Relaxed structures from a DFT study of these cases:
- a 2-atom Ir cluster on bare GaN(10-10)
- a single Ir adatom on bare GaN(10-10)
- a 3-atom Ir cluster on bare GaN(10-10)
- a 4-atom Ir cluster on bare GaN(10-10)
- a 5-atom Ir cluster on bare GaN(10-10)
- a 6-atom Ir cluster on bare GaN(10-10)

They can include metastable forms and reference structures, such as a clean host or a free molecule. Learned potentials proposed many of the starting structures, and made any amorphous part.

A slab (Ga48Ir6N48), relaxed in PBEsol with the first 48 atoms held:
102
Lattice="10.8451 0 0 -4.9375 9.0948 0 0 0 27.6" pbc="T T F"
N 8.517 0.959 2
N 0.464 2.475 2
N 3.256 3.991 2
N 6.048 5.507 2
N -2.005 7.022 2
N 0.787 8.538 2
Ga 1.319 0.9 2.248
Ga 4.111 2.416 2.248
Ga 6.903 3.932 2.248
Ga -1.15 5.448 2.248
Ga 1.642 6.964 2.248
Ga 4.434 8.479 2.248
Ga 6.825 0.746 2.797
Ga -1.228 2.262 2.797
Ga 1.564 3.778 2.797
Ga 4.356 5.293 2.797
Ga -3.697 6.809 2.797
Ga -0.904 8.325 2.797
N 3.105 0.939 2.882
N 5.898 2.455 2.882
N -2.156 3.97 2.882
N 0.637 5.486 2.882
N 3.429 7.002 2.882
N -4.624 8.518 2.882
N 7.118 0.207 4.729
N -0.935 1.723 4.729
N 1.857 3.238 4.729
N 4.649 4.754 4.729
N -3.404 6.27 4.729
N -0.612 7.786 4.729
Ga -0.011 0.02 4.779
Ga 2.781 1.536 4.779
Ga 5.573 3.052 4.779
Ga -2.48 4.567 4.779
Ga 0.312 6.083 4.779
Ga 3.105 7.599 4.779
N 1.699 0.199 5.649
Ga 8.215 1.514 5.622
N 4.491 1.715 5.649
Ga 0.162 3.03 5.622
N 7.284 3.231 5.649
Ga 2.955 4.546 5.622
N -0.77 4.747 5.649
Ga 5.747 6.062 5.622
N 2.023 6.263 5.649
Ga -2.306 7.578 5.622
N 4.815 7.778 5.649
Ga 0.486 9.093 5.622
Ga 1.403 0.766 7.522
N 8.502 0.967 7.466
Ga 4.194 2.267 7.524
N 0.439 2.462 7.473
Ga 6.982 3.78 7.523
N 3.25 3.968 7.458
Ga -1.083 5.304 7.522
N 6.071 5.499 7.458
Ga 1.703 6.842 7.495
N -1.981 7.036 7.473
Ga 4.503 8.362 7.495
N 0.789 8.555 7.466
Ga 1.532 3.805 8.333
Ga 4.335 5.332 8.292
Ga -3.702 6.851 8.334
Ga 6.828 0.74 8.413
Ga 9.583 2.247 8.401
N 0.631 5.521 8.412
N 3.419 7.021 8.362
Ga -0.874 8.345 8.401
N 6.194 8.541 8.412
N 3.118 0.963 8.466
N 5.892 2.464 8.508
N 8.662 3.973 8.466
N 7.211 0.036 10.14
N 4.592 4.858 10.099
N 1.725 3.208 10.162
N -3.307 6.364 10.162
Ga 2.71 1.552 10.335
N 9.901 1.605 10.255
Ga 5.514 3.16 10.301
Ga -2.454 4.636 10.335
Ga 0.349 5.956 10.335
Ga 3.218 7.391 10.274
N -0.509 7.729 10.255
Ga -4.862 9.015 10.335
Ga -0.003 3.11 10.891
Ga -2.283 7.759 10.891
Ga 3.016 4.326 11.075
Ga 5.898 5.89 11.076
N 1.733 0.202 11.198
N -0.79 4.72 11.198
Ga 8.327 1.124 11.285
N 2.095 6.042 11.285
N 4.961 7.598 11.286
Ga 0.752 8.787 11.285
N 4.003 2.52 11.455
N 6.874 4.079 11.455
Ir 5.072 1.482 12.725
Ir 7.163 2.618 12.725
Ir 1.902 7.32 12.847
Ir 3.994 8.455 12.847
Ir 8.015 1.008 14.307
Ir 1.02 8.987 14.308

A slab (Ga48Ir6N48, net moment 0.3 μB), relaxed in rev-vdW-DF2 with the first 48 atoms held:
102
Lattice="10.8451 0 0 -4.9375 9.0948 0 0 0 27.6" pbc="T T F"
N 8.517 0.959 2
N 0.464 2.475 2
N 3.256 3.991 2
N 6.048 5.507 2
N -2.005 7.022 2
N 0.787 8.538 2
Ga 1.319 0.9 2.248
Ga 4.111 2.416 2.248
Ga 6.903 3.932 2.248
Ga -1.15 5.448 2.248
Ga 1.642 6.964 2.248
Ga 4.434 8.479 2.248
Ga 6.825 0.746 2.797
Ga -1.228 2.262 2.797
Ga 1.564 3.778 2.797
Ga 4.356 5.293 2.797
Ga -3.697 6.809 2.797
Ga -0.904 8.325 2.797
N 3.105 0.939 2.882
N 5.898 2.455 2.882
N -2.156 3.97 2.882
N 0.637 5.486 2.882
N 3.429 7.002 2.882
N -4.624 8.518 2.882
N 7.118 0.207 4.729
N -0.935 1.723 4.729
N 1.857 3.238 4.729
N 4.649 4.754 4.729
N -3.404 6.27 4.729
N -0.612 7.786 4.729
Ga -0.011 0.02 4.779
Ga 2.781 1.536 4.779
Ga 5.573 3.052 4.779
Ga -2.48 4.567 4.779
Ga 0.312 6.083 4.779
Ga 3.105 7.599 4.779
N 1.699 0.199 5.649
Ga 8.215 1.514 5.622
N 4.491 1.715 5.649
Ga 0.162 3.03 5.622
N 7.284 3.231 5.649
Ga 2.955 4.546 5.622
N -0.77 4.747 5.649
Ga 5.747 6.062 5.622
N 2.023 6.263 5.649
Ga -2.306 7.578 5.622
N 4.815 7.778 5.649
Ga 0.486 9.093 5.622
Ga 1.398 0.755 7.533
N 8.516 0.962 7.483
Ga 4.182 2.267 7.518
N 0.453 2.471 7.508
Ga 6.989 3.791 7.518
N 3.251 3.986 7.503
Ga -1.071 5.302 7.533
N 6.054 5.508 7.503
Ga 1.712 6.827 7.515
N -1.995 7.029 7.509
Ga 4.511 8.346 7.515
N 0.785 8.541 7.483
Ga 6.809 0.775 8.397
Ga 9.584 2.269 8.428
N 5.878 2.49 8.438
Ga 1.547 3.792 8.402
Ga 4.349 5.306 8.387
Ga -3.699 6.832 8.402
N 3.425 7.01 8.437
Ga -0.892 8.357 8.428
N 3.097 0.97 8.469
N 8.668 3.994 8.469
N 0.637 5.513 8.464
N 6.197 8.532 8.465
N 7.13 0.184 10.185
N 9.907 1.683 10.302
Ga 5.602 2.999 10.318
N 1.854 3.205 10.318
N 4.658 4.738 10.302
N -3.375 6.255 10.318
Ga 3.116 7.579 10.295
N -0.577 7.767 10.302
Ga 0.043 0.005 10.371
Ga 2.787 1.48 10.387
Ga -2.437 4.533 10.387
Ga 0.295 6.03 10.371
Ga 0.067 3.127 11.02
Ga -2.336 7.71 11.02
Ga 2.919 4.585 11.074
Ga 5.732 6.114 11.075
N 1.702 0.194 11.255
Ga 8.253 1.332 11.309
N 4.459 1.774 11.263
N 7.253 3.289 11.262
N -0.766 4.742 11.255
N 2.031 6.237 11.311
N 4.83 7.758 11.313
Ga 0.619 8.964 11.308
Ir 1.804 7.475 12.955
Ir 3.916 8.621 12.958
Ir 5.098 1.409 13.132
Ir 7.212 2.556 13.132
Ir 8.05 0.989 14.699
Ir 1.027 8.948 14.697
